Relaxed structures: Pm-3m NiAl(110) on P63/mmc InGaO3(11-20)

6 cells of NiAl(110) on 1 of InGaO3(11-20), with [001] along [1-100]; the film is strained by +0.7% and −0.8% in the plane and −0.1% along its normal. The learned potential PET-MAD placed the film on the substrate, for up to three pairs of terminations. DFT then relaxed up to 6 Å on each side of the interface, with the rest of the substrate held and the rest of the film rigid, and the same atoms of each slab alone.

The strained slab of Pm-3m NiAl(110) alone (36 Al and 36 Ni atoms), relaxed in r2SCAN+rVV10:
72
Lattice="5.753 0 0 0 12.0271 0 0 0 24" pbc="T T F"
Al 0.483 1.336 6.846
Al 3.359 1.336 6.846
Al 0.483 5.345 6.846
Al 3.359 5.345 6.846
Al 0.483 9.354 6.846
Al 3.359 9.354 6.846
Ni 1.921 3.341 7.053
Ni 4.797 3.341 7.053
Ni 1.921 7.35 7.053
Ni 4.797 7.35 7.053
Ni 1.921 11.358 7.053
Ni 4.797 11.358 7.053
Ni 1.921 1.336 8.97
Ni 4.797 1.336 8.97
Al 0.483 3.34 8.95
Al 3.359 3.34 8.95
Ni 1.921 5.345 8.97
Ni 4.797 5.345 8.97
Al 0.483 7.349 8.95
Al 3.359 7.349 8.95
Ni 1.921 9.354 8.97
Ni 4.797 9.354 8.97
Al 0.483 11.358 8.95
Al 3.359 11.358 8.95
Al 0.483 1.336 10.979
Al 3.359 1.336 10.979
Ni 1.921 3.34 10.971
Ni 4.797 3.34 10.971
Al 0.483 5.345 10.979
Al 3.359 5.345 10.979
Ni 1.921 7.349 10.971
Ni 4.797 7.349 10.971
Al 0.483 9.354 10.979
Al 3.359 9.354 10.979
Ni 1.921 11.358 10.971
Ni 4.797 11.358 10.971
Ni 1.921 1.336 13.009
Ni 4.798 1.336 13.009
Al 0.482 3.34 13.001
Al 3.359 3.34 13.001
Ni 1.921 5.345 13.009
Ni 4.798 5.345 13.009
Al 0.482 7.349 13.001
Al 3.359 7.349 13.001
Ni 1.921 9.354 13.009
Ni 4.798 9.354 13.009
Al 0.482 11.358 13.001
Al 3.359 11.358 13.001
Al 0.482 1.336 15.028
Al 3.358 1.336 15.028
Ni 1.92 3.34 14.973
Ni 4.797 3.34 14.973
Al 0.482 5.345 15.028
Al 3.358 5.345 15.028
Ni 1.92 7.349 14.973
Ni 4.797 7.349 14.973
Al 0.482 9.354 15.028
Al 3.358 9.354 15.028
Ni 1.92 11.358 14.973
Ni 4.797 11.358 14.973
Ni 1.921 1.338 16.944
Ni 4.798 1.338 16.944
Ni 1.921 5.347 16.944
Ni 4.798 5.347 16.944
Ni 1.921 9.356 16.944
Ni 4.798 9.356 16.944
Al 0.482 3.344 17.088
Al 3.359 3.344 17.088
Al 0.482 7.353 17.088
Al 3.359 7.353 17.088
Al 0.482 11.362 17.088
Al 3.359 11.362 17.088
